Relaxed structures: Pm-3m TiIr3(110) on P42/mnm ZnF2(110)

3 cells of TiIr3(110) on 3 of ZnF2(110), with [1-11] along [1-10]; the film is strained by −0.1% and −0.4% in the plane and +0.3% along its normal. The learned potential PET-MAD placed the film on the substrate, for up to three pairs of terminations. DFT then relaxed up to 6 Å on each side of the interface, with the rest of the substrate held and the rest of the film rigid, and the same atoms of each slab alone.

The interface (72 F, 45 Ir, 15 Ti and 36 Zn atoms), relaxed in r2SCAN+rVV10:
168
Lattice="0 6.6227 0 -9.3961 0 0 0 0 46.08" pbc="T T F"
F -9.395 6.622 6.567
F -6.263 6.622 6.567
F -3.131 6.622 6.567
Zn -7.828 0.003 7.704
Zn -4.696 0.003 7.704
Zn -1.564 0.003 7.704
F -7.826 2.089 7.723
F -4.694 2.089 7.723
F -1.562 2.089 7.723
F -7.828 4.542 7.735
F -4.696 4.542 7.735
F -1.564 4.542 7.735
Zn -9.392 3.315 7.938
Zn -6.26 3.315 7.938
Zn -3.128 3.315 7.938
F -6.264 0.009 9.138
F -3.132 0.009 9.138
F 0 0.009 9.138
F -6.263 3.308 9.902
F -3.131 3.308 9.902
F 0.001 3.308 9.902
Zn -9.395 -0.001 11.135
Zn -6.263 -0.001 11.135
Zn -3.131 -0.001 11.135
F -7.828 1.308 11.183
F -4.696 1.308 11.183
F -1.564 1.308 11.183
Zn -7.829 3.31 11.216
Zn -4.697 3.31 11.216
Zn -1.565 3.31 11.216
F -7.828 5.313 11.179
F -4.696 5.313 11.179
F -1.564 5.313 11.179
F -6.264 3.311 12.482
F -3.132 3.311 12.482
F 0 3.311 12.482
F -6.264 0 13.181
F -3.132 0 13.181
F 0 0 13.181
Zn -7.83 0 14.487
Zn -4.698 0 14.487
Zn -1.566 0 14.487
F -7.83 2.005 14.487
F -4.698 2.005 14.487
F -1.566 2.005 14.487
Zn -6.264 3.311 14.487
Zn -3.132 3.311 14.487
Zn 0 3.311 14.487
F -7.83 4.617 14.487
F -4.698 4.617 14.487
F -1.566 4.617 14.487
F -6.264 0 15.793
F -3.132 0 15.793
F 0 0 15.793
F -6.264 3.311 16.493
F -3.132 3.311 16.493
F 0 3.311 16.493
Zn -6.264 0 17.799
Zn -3.132 0 17.799
Zn 0 0 17.799
F -7.83 1.306 17.799
F -4.698 1.306 17.799
F -1.566 1.306 17.799
Zn -7.83 3.311 17.799
Zn -4.698 3.311 17.799
Zn -1.566 3.311 17.799
F -7.83 5.317 17.799
F -4.698 5.317 17.799
F -1.566 5.317 17.799
F -6.264 3.311 19.105
F -3.132 3.311 19.105
F 0 3.311 19.105
F -6.264 0 19.804
F -3.132 0 19.804
F 0 0 19.804
Zn -1.519 0.006 21.081
F -4.658 2.007 21.119
F -1.586 2.021 21.137
Zn -6.258 3.271 21.068
Zn -3.128 3.329 21.077
Zn -0.018 3.327 21.082
F -4.713 4.605 21.144
F -1.586 4.606 21.057
Zn -4.75 6.616 21.095
F -7.855 2.017 21.174
F -7.802 4.588 21.181
Zn -7.85 6.61 21.317
F -0.07 6.549 22.4
F -3.135 6.573 22.388
F -6.217 0.094 22.516
F -6.169 3.179 23.085
F -3.076 3.385 23.12
F -0.129 3.384 23.113
Zn -7.822 3.332 24.172
Zn -3.187 0.132 24.265
F -7.612 5.219 24.301
Zn -1.577 3.173 24.433
Zn -4.684 3.376 24.356
F -1.493 1.233 24.497
F -8.023 1.396 24.476
F -4.726 5.363 24.515
F -4.693 1.308 24.634
Zn -6.385 6.617 24.831
F -3.133 3.317 25.643
F -0.006 3.854 25.583
F -6.249 2.96 25.711
F -2.282 5.796 25.685
Zn -9.181 0.59 25.918
Ti -5.835 2.006 27.435
Ir -7.278 6.38 27.429
Ti -8.926 4.182 27.476
Ir -4.227 4.206 27.522
Ti -2.606 6.387 27.516
Ir -1.117 1.973 27.61
Ir -0.256 6.361 28.65
Ir -8.105 1.96 28.662
Ir -3.451 1.976 28.731
Ir -6.562 4.22 28.731
Ir -4.989 6.394 28.69
Ir -1.883 4.173 28.759
Ir -5.782 1.981 30.073
Ir -8.915 4.165 30.084
Ti -4.22 4.187 30.129
Ir -2.646 6.402 30.112
Ti -1.083 1.966 30.177
Ti -7.342 6.393 30.189
Ir -0.29 6.385 31.442
Ir -8.126 1.972 31.451
Ir -3.44 1.979 31.47
Ir -6.565 4.185 31.466
Ir -1.864 4.183 31.473
Ir -4.998 6.394 31.453
Ti -5.779 1.975 32.821
Ir -1.083 1.975 32.821
Ti -8.912 4.182 32.821
Ir -4.215 4.183 32.821
Ir -7.347 6.39 32.821
Ti -2.648 6.39 32.821
Ir -8.129 1.976 34.182
Ir -3.429 1.975 34.184
Ir -6.561 4.183 34.184
Ir -1.865 4.183 34.182
Ir -4.997 6.391 34.182
Ir -0.297 6.39 34.184
Ir -5.779 1.974 35.529
Ti -1.082 1.977 35.549
Ir -8.912 4.182 35.529
Ti -4.214 4.184 35.549
Ti -7.346 6.392 35.549
Ir -2.648 6.389 35.529
Ir -8.125 1.979 36.894
Ir -3.432 1.971 36.895
Ir -6.564 4.178 36.895
Ir -1.861 4.186 36.894
Ir -4.993 6.394 36.894
Ir -0.3 6.386 36.895
Ti -5.775 1.98 38.259
Ir -1.078 1.976 38.272
Ti -8.907 4.188 38.259
Ir -4.21 4.184 38.272
Ir -7.342 6.391 38.272
Ti -2.643 6.395 38.259
Ir -3.449 1.943 39.507
Ir -8.103 2.007 39.504
Ir -6.581 4.151 39.507
Ir -1.839 4.215 39.504
Ir -4.971 6.422 39.504
Ir -0.317 6.358 39.507

The strained slab of Pm-3m TiIr3(110) alone (45 Ir and 15 Ti atoms), relaxed in r2SCAN+rVV10:
60
Lattice="0 6.6227 0 -9.3961 0 0 0 0 25.6" pbc="T T F"
Ti -5.766 1.956 6.849
Ir -1.068 1.955 6.819
Ti -8.898 4.163 6.849
Ir -4.2 4.163 6.819
Ir -7.332 6.371 6.819
Ti -2.634 6.371 6.849
Ir -8.113 1.953 7.979
Ir -3.418 1.958 7.979
Ir -6.55 4.165 7.979
Ir -1.849 4.16 7.979
Ir -4.981 6.368 7.979
Ir -0.286 6.373 7.979
Ir -5.766 1.955 9.369
Ti -1.068 1.955 9.426
Ir -8.898 4.163 9.369
Ti -4.2 4.163 9.426
Ti -7.332 6.37 9.426
Ir -2.634 6.37 9.369
Ir -8.112 1.956 10.759
Ir -3.42 1.955 10.759
Ir -6.551 4.162 10.759
Ir -1.848 4.163 10.759
Ir -4.98 6.371 10.759
Ir -0.287 6.37 10.759
Ti -5.765 1.955 12.113
Ir -1.069 1.955 12.113
Ti -8.897 4.163 12.113
Ir -4.201 4.163 12.113
Ir -7.333 6.37 12.113
Ti -2.633 6.37 12.113
Ir -8.114 1.956 13.474
Ir -3.415 1.955 13.476
Ir -6.547 4.163 13.476
Ir -1.85 4.163 13.474
Ir -4.982 6.371 13.474
Ir -0.283 6.371 13.476
Ir -5.765 1.954 14.821
Ti -1.067 1.957 14.841
Ir -8.897 4.162 14.821
Ti -4.199 4.165 14.841
Ti -7.331 6.372 14.841
Ir -2.633 6.37 14.821
Ir -8.11 1.959 16.186
Ir -3.418 1.951 16.187
Ir -6.55 4.159 16.187
Ir -1.846 4.167 16.186
Ir -4.978 6.374 16.186
Ir -0.286 6.366 16.187
Ti -5.76 1.96 17.551
Ir -1.064 1.956 17.564
Ti -8.892 4.168 17.551
Ir -4.196 4.164 17.564
Ir -7.328 6.372 17.564
Ti -2.628 6.375 17.551
Ir -3.435 1.923 18.798
Ir -8.089 1.987 18.796
Ir -6.567 4.131 18.798
Ir -1.825 4.195 18.796
Ir -0.303 6.338 18.798
Ir -4.957 6.402 18.796

The interface (72 F, 45 Ir, 15 Ti and 36 Zn atoms), relaxed in r2SCAN+rVV10:
168
Lattice="0 6.6227 0 -9.3961 0 0 0 0 46.08" pbc="T T F"
F -9.395 6.622 6.576
F -6.263 6.622 6.576
F -3.131 6.622 6.576
Zn -7.828 0.003 7.712
Zn -4.696 0.003 7.712
Zn -1.564 0.003 7.712
F -7.826 2.089 7.731
F -4.694 2.089 7.731
F -1.562 2.089 7.731
F -7.828 4.542 7.744
F -4.696 4.542 7.744
F -1.564 4.542 7.744
Zn -9.392 3.315 7.947
Zn -6.26 3.315 7.947
Zn -3.128 3.315 7.947
F -6.264 0.009 9.147
F -3.132 0.009 9.147
F 0 0.009 9.147
F -6.263 3.308 9.911
F -3.131 3.308 9.911
F 0.001 3.308 9.911
Zn -9.395 -0.001 11.144
Zn -6.263 -0.001 11.144
Zn -3.131 -0.001 11.144
F -7.828 1.308 11.191
F -4.696 1.308 11.191
F -1.564 1.308 11.191
Zn -7.829 3.31 11.225
Zn -4.697 3.31 11.225
Zn -1.565 3.31 11.225
F -7.828 5.313 11.188
F -4.696 5.313 11.188
F -1.564 5.313 11.188
F -6.264 3.311 12.491
F -3.132 3.311 12.491
F 0 3.311 12.491
F -6.264 0 13.19
F -3.132 0 13.19
F 0 0 13.19
Zn -7.83 0 14.496
Zn -4.698 0 14.496
Zn -1.566 0 14.496
F -7.83 2.005 14.496
F -4.698 2.005 14.496
F -1.566 2.005 14.496
Zn -6.264 3.311 14.496
Zn -3.132 3.311 14.496
Zn 0 3.311 14.496
F -7.83 4.617 14.496
F -4.698 4.617 14.496
F -1.566 4.617 14.496
F -6.264 0 15.802
F -3.132 0 15.802
F 0 0 15.802
F -6.264 3.311 16.502
F -3.132 3.311 16.502
F 0 3.311 16.502
Zn -6.264 0 17.807
Zn -3.132 0 17.807
Zn 0 0 17.807
F -7.83 1.306 17.807
F -4.698 1.306 17.807
F -1.566 1.306 17.807
Zn -7.83 3.311 17.807
Zn -4.698 3.311 17.807
Zn -1.566 3.311 17.807
F -7.83 5.317 17.807
F -4.698 5.317 17.807
F -1.566 5.317 17.807
F -6.264 3.311 19.113
F -3.132 3.311 19.113
F 0 3.311 19.113
F -6.264 0 19.813
F -3.132 0 19.813
F 0 0 19.813
F -7.82 2.005 21.122
F -4.686 2.001 21.12
F -1.565 2.005 21.115
Zn -9.387 3.307 21.081
Zn -6.254 3.308 21.09
Zn -3.127 3.304 21.077
F -7.823 4.61 21.121
F -4.682 4.609 21.118
F -1.566 4.61 21.129
Zn -1.568 6.619 21.086
Zn -7.778 6.619 21.183
Zn -4.728 6.616 21.199
F -0.007 0 22.413
F -6.253 0 22.483
F -3.105 6.611 22.459
F -9.388 3.296 23.066
F -6.222 3.291 23.087
F -3.123 3.3 23.081
Zn -7.785 3.252 24.327
Zn -1.568 3.333 24.317
Zn -9.346 0.012 24.395
Zn -4.663 3.311 24.353
F -7.822 1.258 24.459
F -1.56 1.287 24.46
F -7.884 5.255 24.484
F -4.683 5.348 24.49
F -1.502 5.366 24.479
Zn -3.114 6.605 24.47
F -4.588 1.306 24.626
Zn -6.246 6.549 25.082
F -0.017 3.187 25.558
F -6.203 3.271 25.649
F -3.081 3.565 25.649
Ir -6.811 0.278 27.515
Ir -2.059 0.372 27.512
Ir -5.283 2.508 27.506
Ir -0.548 2.478 27.538
Ir -8.364 4.843 27.528
Ir -3.681 4.758 27.47
Ir -4.443 0.334 28.718
Ti -9.149 0.332 28.812
Ir -7.589 2.528 28.802
Ti -2.894 2.539 28.779
Ir -1.327 4.734 28.771
Ti -6.011 4.755 28.776
Ir -2.11 0.321 30.141
Ir -5.232 2.532 30.124
Ir -0.547 2.534 30.137
Ir -8.376 4.739 30.137
Ir -3.684 4.737 30.115
Ir -6.809 0.338 30.187
Ir -9.159 0.325 31.508
Ti -4.45 0.322 31.493
Ti -7.598 2.539 31.503
Ir -2.895 2.539 31.494
Ir -6.019 4.734 31.497
Ti -1.326 4.738 31.497
Ir -6.809 0.321 32.856
Ir -2.109 0.321 32.857
Ir -5.241 2.528 32.857
Ir -0.545 2.529 32.856
Ir -8.373 4.736 32.857
Ir -3.677 4.736 32.856
Ti -9.158 0.32 34.219
Ir -4.461 0.321 34.219
Ir -7.593 2.528 34.219
Ti -2.894 2.528 34.219
Ti -6.026 4.736 34.219
Ir -1.329 4.736 34.219
Ir -6.808 0.318 35.577
Ir -2.107 0.324 35.577
Ir -5.239 2.531 35.577
Ir -0.544 2.526 35.577
Ir -8.371 4.739 35.577
Ir -3.676 4.734 35.577
Ir -9.157 0.321 36.947
Ti -4.462 0.322 36.922
Ti -7.594 2.529 36.922
Ir -2.893 2.529 36.947
Ir -6.025 4.736 36.947
Ti -1.33 4.737 36.922
Ir -6.804 0.323 38.34
Ir -2.11 0.319 38.341
Ir -5.242 2.526 38.341
Ir -0.54 2.531 38.34
Ir -8.374 4.734 38.341
Ir -3.672 4.738 38.34
Ti -9.154 0.321 39.478
Ir -4.458 0.319 39.53
Ir -7.59 2.527 39.53
Ti -2.89 2.528 39.478
Ti -6.022 4.736 39.478
Ir -1.326 4.734 39.53

The strained slab of Pm-3m TiIr3(110) alone (45 Ir and 15 Ti atoms), relaxed in r2SCAN+rVV10:
60
Lattice="0 6.6227 0 -9.3961 0 0 0 0 25.6" pbc="T T F"
Ir -6.751 0.242 6.803
Ir -1.992 0.321 6.803
Ir -0.487 2.45 6.803
Ir -5.125 2.529 6.804
Ir -8.257 4.736 6.804
Ir -3.619 4.657 6.803
Ir -4.372 0.282 8.032
Ir -7.504 2.489 8.032
Ir -1.24 4.697 8.032
Ti -9.07 0.282 8.053
Ti -2.805 2.49 8.053
Ti -5.938 4.697 8.053
Ir -6.721 0.283 9.408
Ir -2.022 0.28 9.408
Ir -5.154 2.488 9.408
Ir -0.457 2.491 9.408
Ir -8.286 4.695 9.408
Ir -3.589 4.698 9.408
Ir -9.07 0.282 10.774
Ti -4.372 0.282 10.78
Ti -7.504 2.489 10.78
Ir -2.806 2.489 10.774
Ir -5.938 4.697 10.774
Ti -1.24 4.697 10.78
Ir -6.722 0.282 12.124
Ir -2.022 0.281 12.126
Ir -5.154 2.489 12.126
Ir -0.458 2.49 12.124
Ir -8.286 4.697 12.126
Ir -3.59 4.697 12.124
Ti -9.07 0.281 13.487
Ir -4.374 0.281 13.487
Ir -7.506 2.489 13.487
Ti -2.806 2.489 13.487
Ti -5.938 4.696 13.487
Ir -1.242 4.696 13.487
Ir -6.721 0.279 14.846
Ir -2.02 0.284 14.845
Ir -5.152 2.492 14.845
Ir -0.457 2.487 14.846
Ir -8.284 4.699 14.845
Ir -3.589 4.694 14.846
Ir -9.07 0.282 16.215
Ti -4.374 0.282 16.191
Ti -7.506 2.49 16.191
Ir -2.806 2.489 16.215
Ir -5.938 4.697 16.215
Ti -1.242 4.698 16.191
Ir -6.717 0.284 17.608
Ir -2.022 0.279 17.609
Ir -5.154 2.487 17.609
Ir -0.453 2.491 17.608
Ir -8.286 4.694 17.609
Ir -3.585 4.699 17.608
Ti -9.067 0.281 18.747
Ti -2.803 2.489 18.747
Ti -5.935 4.697 18.747
Ir -4.37 0.28 18.799
Ir -7.503 2.487 18.799
Ir -1.238 4.695 18.799
